Relaxed structures from a DFT study of gaseous Zn(allyl); name: (allyl)zinc

They can include metastable forms and fragments. An ion may have rearranged or come apart. Learned potentials proposed many of the starting structures.

The neutral form of Zn(allyl) (3 C, 5 H and 1 Zn atoms, doublet), relaxed in ωB97X-D3(BJ):
9
pbc="F F F"
Zn -0.094 -2.548 0.346
C -0.685 -0.577 0.631
C -0.18 0.251 -0.482
C 0.94 0.977 -0.468
H -0.263 -0.301 1.6
H -1.775 -0.611 0.689
H -0.768 0.234 -1.398
H 1.569 1.031 0.417
H 1.256 1.544 -1.336

The cation of Zn(allyl) (3 C, 5 H and 1 Zn atoms, charge +1, singlet), relaxed in ωB97X-D3(BJ):
9
pbc="F F F"
Zn -0.171 -2.541 0.415
C -0.658 -0.541 0.615
C -0.169 0.223 -0.533
C 0.924 0.989 -0.463
H -0.185 -0.32 1.572
H -1.739 -0.65 0.698
H -0.76 0.192 -1.443
H 1.532 1.037 0.436
H 1.226 1.611 -1.297

The anion of Zn(allyl) (3 C, 5 H and 1 Zn atoms, charge -1, singlet), relaxed in ωB97X-D3(BJ):
9
pbc="F F F"
Zn 0.314 -2.55 0.069
C -0.674 -0.581 0.691
C -0.283 0.312 -0.364
C 0.858 1.032 -0.498
H -0.184 -0.428 1.656
H -1.744 -0.773 0.785
H -0.959 0.333 -1.224
H 1.602 1.069 0.294
H 1.07 1.586 -1.407
